Relaxed structures from a DFT study of CHCHCH adsorbed on Si-terminated C54-TiSi2(111)

They can include metastable forms and reference structures, such as a clean host or a free molecule. Learned potentials proposed many of the starting structures, and made any amorphous part.

A slab (C3H3Si48Ti24), relaxed in rev-vdW-DF2 with the first 30 atoms held:
78
Lattice="11.8869 0 0 -3.2621 11.4608 0 0 0 22.5" pbc="T T F"
Si 0.07 2.651 6
Si 6.014 2.651 6
Si 2.945 6.471 6
Si 8.889 6.471 6
Si -0.123 10.292 6
Si 5.82 10.292 6
Si 3.042 1.896 6.934
Si 8.986 1.896 6.934
Si -0.026 5.716 6.934
Si 5.917 5.716 6.934
Si 2.849 9.536 6.934
Si 8.792 9.536 6.934
Ti 5.072 0.384 7.256
Ti 11.016 0.384 7.256
Ti 2.004 4.204 7.256
Ti 7.947 4.204 7.256
Ti -1.065 8.024 7.256
Ti 4.879 8.024 7.256
Ti -0.968 3.448 8.19
Ti 4.975 3.448 8.19
Ti 1.907 7.269 8.19
Ti 7.85 7.269 8.19
Ti -1.162 11.089 8.19
Ti 4.782 11.089 8.19
Si 1.062 1.936 8.512
Si 7.005 1.936 8.512
Si 3.937 5.757 8.512
Si 9.88 5.757 8.512
Si 0.868 9.577 8.512
Si 6.812 9.577 8.512
Si 9.946 1.212 9.45
Si 4.003 1.213 9.462
Si 0.927 5.032 9.458
Si 6.869 5.024 9.455
Si -2.151 8.845 9.451
Si 3.81 8.844 9.453
Si 8.86 3.446 9.71
Si -0.15 7.275 9.726
Si 5.798 7.263 9.725
Si 2.732 11.083 9.722
Si 8.655 11.09 9.71
Si 2.923 3.457 9.82
Si 5.911 2.699 10.495
Si 2.825 6.496 10.525
Si 8.752 6.523 10.537
Si -0.239 10.322 10.539
Si 5.695 10.335 10.547
Si -0.015 2.759 10.628
Ti 1.993 1.165 11.09
Ti 7.937 1.178 11.115
Ti -1.112 5.026 11.069
Ti 4.885 4.999 11.136
Ti 1.799 8.809 11.105
Ti 7.731 8.815 11.118
Ti 4.954 0.414 11.89
Ti 10.876 0.409 11.893
Ti 7.836 4.242 11.897
Ti -1.226 8.077 11.888
Ti 4.771 8.083 11.882
Ti 1.843 4.276 12.043
Si 9.883 2.742 12.168
Si -2.301 10.355 12.206
Si 3.64 10.362 12.232
Si 6.702 6.544 12.263
Si 0.702 6.576 12.25
Si 3.664 2.531 12.56
Si 6.165 2.548 12.814
Si 9.045 6.401 12.895
Si 2.997 6.606 12.867
Si 0.038 10.207 12.902
Si 5.974 10.229 12.918
Si 0.456 2.119 13.009
C 3.272 3.721 13.919
C 0.77 3.579 14.061
H 4.127 4.284 14.313
H -0.107 4.046 14.52
C 2.026 4.066 14.471
H 2.021 4.878 15.21

A slab (C3H3Si48Ti24), relaxed in rev-vdW-DF2 with the first 30 atoms held:
78
Lattice="11.8869 0 0 -3.2621 11.4608 0 0 0 22.5" pbc="T T F"
Si 0.07 2.651 6
Si 6.014 2.651 6
Si 2.945 6.471 6
Si 8.889 6.471 6
Si -0.123 10.292 6
Si 5.82 10.292 6
Si 3.042 1.896 6.934
Si 8.986 1.896 6.934
Si -0.026 5.716 6.934
Si 5.917 5.716 6.934
Si 2.849 9.536 6.934
Si 8.792 9.536 6.934
Ti 5.072 0.384 7.256
Ti 11.016 0.384 7.256
Ti 2.004 4.204 7.256
Ti 7.947 4.204 7.256
Ti -1.065 8.024 7.256
Ti 4.879 8.024 7.256
Ti -0.968 3.448 8.19
Ti 4.975 3.448 8.19
Ti 1.907 7.269 8.19
Ti 7.85 7.269 8.19
Ti -1.162 11.089 8.19
Ti 4.782 11.089 8.19
Si 1.062 1.936 8.512
Si 7.005 1.936 8.512
Si 3.937 5.757 8.512
Si 9.88 5.757 8.512
Si 0.868 9.577 8.512
Si 6.812 9.577 8.512
Si 0.933 5.034 9.446
Si 6.866 5.019 9.446
Si 3.828 8.867 9.444
Si 3.967 1.204 9.463
Si 9.942 1.211 9.47
Si -2.133 8.845 9.45
Si 2.926 3.464 9.706
Si 8.864 3.452 9.738
Si -0.155 7.272 9.69
Si 5.79 7.258 9.72
Si 2.705 11.098 9.755
Si 8.689 11.091 9.758
Si -0.053 2.691 10.533
Si 5.884 2.688 10.54
Si 2.856 6.529 10.528
Si 8.737 6.505 10.548
Si 5.711 10.36 10.544
Si -0.258 10.354 10.648
Ti -1.09 5.001 11.106
Ti 4.876 5.007 11.104
Ti 1.835 8.819 11.082
Ti 7.73 8.817 11.109
Ti 1.953 1.214 11.176
Ti 7.927 1.184 11.15
Ti 10.978 0.486 11.935
Ti 1.909 4.293 11.856
Ti 7.757 4.251 11.884
Ti -1.183 7.965 11.88
Ti 4.763 8.109 11.882
Ti 4.808 0.385 11.994
Si 3.828 2.79 12.202
Si 0.803 6.524 12.164
Si 9.698 2.744 12.275
Si 6.699 6.571 12.259
Si -2.259 10.151 12.262
Si 3.624 10.391 12.262
Si 6.119 2.583 12.906
Si 0.041 3.018 12.881
Si 3.13 6.428 12.893
Si 9.035 6.357 12.91
Si 5.983 10.31 12.899
Si 0.315 9.622 13.023
C 1.183 0.227 13.261
H 0.313 0.656 13.811
C 2.422 0.584 13.87
C 0.351 11.259 13.864
H 2.407 1.458 14.538
H 4.351 0.012 14.648

A slab (C3H3Si48Ti24), relaxed in rev-vdW-DF2 with the first 30 atoms held:
78
Lattice="11.8869 0 0 -3.2621 11.4608 0 0 0 22.5" pbc="T T F"
Si 0.07 2.651 6
Si 6.014 2.651 6
Si 2.945 6.471 6
Si 8.889 6.471 6
Si -0.123 10.292 6
Si 5.82 10.292 6
Si 3.042 1.896 6.934
Si 8.986 1.896 6.934
Si -0.026 5.716 6.934
Si 5.917 5.716 6.934
Si 2.849 9.536 6.934
Si 8.792 9.536 6.934
Ti 5.072 0.384 7.256
Ti 11.016 0.384 7.256
Ti 2.004 4.204 7.256
Ti 7.947 4.204 7.256
Ti -1.065 8.024 7.256
Ti 4.879 8.024 7.256
Ti -0.968 3.448 8.19
Ti 4.975 3.448 8.19
Ti 1.907 7.269 8.19
Ti 7.85 7.269 8.19
Ti -1.162 11.089 8.19
Ti 4.782 11.089 8.19
Si 1.062 1.936 8.512
Si 7.005 1.936 8.512
Si 3.937 5.757 8.512
Si 9.88 5.757 8.512
Si 0.868 9.577 8.512
Si 6.812 9.577 8.512
Si 4.004 1.209 9.444
Si 6.858 5.04 9.442
Si 3.798 8.846 9.449
Si 9.941 1.229 9.489
Si 0.921 5.036 9.459
Si -2.141 8.851 9.451
Si 2.926 3.448 9.722
Si 8.851 3.464 9.72
Si -0.141 7.28 9.736
Si 5.794 7.274 9.723
Si 2.726 11.092 9.722
Si 8.642 11.102 9.735
Si 5.882 2.703 10.525
Si 2.82 6.526 10.539
Si 8.777 6.502 10.536
Si -0.216 10.344 10.533
Si 5.681 10.356 10.541
Si -0.026 2.668 10.563
Ti 2.036 1.183 11.104
Ti 7.907 1.194 11.097
Ti 4.861 4.999 11.118
Ti 1.804 8.827 11.134
Ti 7.738 8.812 11.103
Ti -1.072 4.995 11.168
Ti 7.776 4.282 11.845
Ti 4.945 0.446 11.889
Ti 1.891 4.283 11.858
Ti -1.195 8.068 11.898
Ti 4.711 8.054 11.883
Ti 10.868 0.442 12.057
Si -2.297 10.362 12.141
Si 6.676 6.563 12.241
Si 3.667 10.398 12.245
Si 3.795 2.737 12.29
Si 0.755 6.564 12.26
Si 9.671 2.814 12.541
Si 6.141 2.628 12.875
Si 3.083 6.397 12.904
Si 8.996 6.45 12.902
Si 6.033 10.02 12.852
Si 0.015 10.241 12.899
Si 0.298 2.727 12.958
C 9.552 1.506 13.841
C 0.07 1.209 14.02
H 8.55 1.212 14.17
C 10.663 0.873 14.441
H 0.948 0.762 14.494
H 10.509 0.097 15.2

A slab (C3H3Si48Ti24), relaxed in rev-vdW-DF2 with the first 30 atoms held:
78
Lattice="11.8869 0 0 -3.2621 11.4608 0 0 0 22.5" pbc="T T F"
Si 0.07 2.651 6
Si 6.014 2.651 6
Si 2.945 6.471 6
Si 8.889 6.471 6
Si -0.123 10.292 6
Si 5.82 10.292 6
Si 3.042 1.896 6.934
Si 8.986 1.896 6.934
Si -0.026 5.716 6.934
Si 5.917 5.716 6.934
Si 2.849 9.536 6.934
Si 8.792 9.536 6.934
Ti 5.072 0.384 7.256
Ti 11.016 0.384 7.256
Ti 2.004 4.204 7.256
Ti 7.947 4.204 7.256
Ti -1.065 8.024 7.256
Ti 4.879 8.024 7.256
Ti -0.968 3.448 8.19
Ti 4.975 3.448 8.19
Ti 1.907 7.269 8.19
Ti 7.85 7.269 8.19
Ti -1.162 11.089 8.19
Ti 4.782 11.089 8.19
Si 1.062 1.936 8.512
Si 7.005 1.936 8.512
Si 3.937 5.757 8.512
Si 9.88 5.757 8.512
Si 0.868 9.577 8.512
Si 6.812 9.577 8.512
Si -2.163 8.847 9.44
Si 3.821 8.854 9.437
Si 3.985 1.207 9.454
Si 9.935 1.22 9.457
Si 0.926 5.039 9.464
Si 6.865 5.024 9.454
Si 2.921 3.455 9.729
Si 8.863 3.453 9.735
Si 5.799 7.274 9.724
Si 2.718 11.086 9.723
Si 8.654 11.106 9.709
Si -0.174 7.289 9.783
Si -0.048 2.713 10.53
Si 5.892 2.688 10.532
Si 2.879 6.52 10.503
Si 8.785 6.522 10.495
Si 5.705 10.354 10.534
Si -0.238 10.342 10.648
Ti 1.979 1.19 11.11
Ti 7.933 1.188 11.126
Ti -1.074 5.005 11.124
Ti 4.852 4.974 11.104
Ti 1.835 8.786 11.098
Ti 7.709 8.795 11.115
Ti 4.949 0.469 11.889
Ti 10.877 0.465 11.89
Ti 1.872 4.303 11.886
Ti 7.784 4.273 11.893
Ti 4.727 8.127 11.856
Ti -1.25 8.111 12.044
Si -2.328 10.397 12.097
Si 3.778 2.73 12.263
Si 9.741 2.766 12.264
Si 6.555 6.538 12.265
Si 3.622 10.396 12.252
Si 0.755 6.6 12.448
Si 8.834 6.48 12.832
Si 6.117 2.638 12.895
Si 0.191 2.666 12.887
Si 3.125 6.43 12.861
Si 5.966 10.252 12.889
Si 0.518 10.083 12.994
C -0.296 6.908 13.948
C -0.875 9.375 13.984
H -0.629 5.96 14.393
C -0.958 8.031 14.457
H -1.472 10.099 14.552
H -1.702 7.849 15.245
